Relaxed crystal structures

Nb4AlSb2 (I4/mcm), relaxed in r2SCAN:
{"group": "I4/mcm", "cell": {"a": 10.489, "c": 4.999}, "sites": [["Nb", "16k", 0.0862, 0.2097, 0], ["Al", "4a", 0, 0, 0.25], ["Sb", "8h", 0.1433, 0.6433, 0]]}

NbSb (P63/mmc), relaxed in r2SCAN:
{"group": "P6_3/mmc", "cell": {"a": 3.586, "c": 7.604}, "sites": [["Nb", "2a", 0, 0, 0], ["Sb", "2c", "1/3", "2/3", 0.25]]}

ZrSb (P63/mmc), no spin, relaxed in r2SCAN:
{"group": "P6_3/mmc", "cell": {"a": 4.176, "c": 6.77}, "sites": [["Zr", "2a", 0, 0, 0], ["Sb", "2c", "1/3", "2/3", 0.25]]}

NbSb (P4/n), relaxed in r2SCAN:
{"group": "P4/n", "origin": 2, "cell": {"a": 10.462, "c": 7.083}, "sites": [["Nb", "2c", 0.25, 0.25, 0.0957], ["Sb", "2c", 0.25, 0.25, 0.6413], ["Nb", "8g", 0.066, 0.128, 0.3832], ["Nb", "8g", 0.0528, 0.1207, 0.8672], ["Sb", "8g", 0.304, 0.5334, 0.1219], ["Sb", "8g", 0.3105, 0.5571, 0.6275]]}

NbSb2 (C2/m), relaxed in PBEsol:
{"group": "C2/m", "cell": {"a": 10.228, "b": 3.615, "c": 8.31, "beta": 120.02}, "sites": [["Nb", "4i", 0.1515, 0, 0.1898], ["Sb", "4i", 0.405, 0, 0.113], ["Sb", "4i", 0.1485, 0, 0.5355]]}

Nb5AlSb3 (P63/mcm), relaxed in r2SCAN:
{"group": "P6_3/mcm", "cell": {"a": 8.356, "c": 5.544}, "sites": [["Nb", "4d", "1/3", "2/3", 0], ["Nb", "6g", 0.2765, 0, 0.25], ["Sb", "6g", 0.6144, 0, 0.25], ["Al", "2b", 0, 0, 0]]}

Nb8AlSb5 (I422), relaxed in r2SCAN:
{"group": "I422", "cell": {"a": 10.536, "c": 5.091}, "sites": [["Nb", "16k", 0.0875, 0.2159, 0.2426], ["Al", "2a", 0, 0, 0], ["Sb", "2b", 0, 0, 0.5], ["Sb", "8j", 0.1434, 0.6434, 0.25]]}

Nb5AlSb2 (I4/mcm), relaxed in r2SCAN:
{"group": "I4/mcm", "cell": {"a": 10.596, "c": 5.237}, "sites": [["Nb", "16k", 0.0726, 0.2203, 0], ["Nb", "4b", 0, 0.5, 0.25], ["Al", "4a", 0, 0, 0.25], ["Sb", "8h", 0.1683, 0.6683, 0]]}
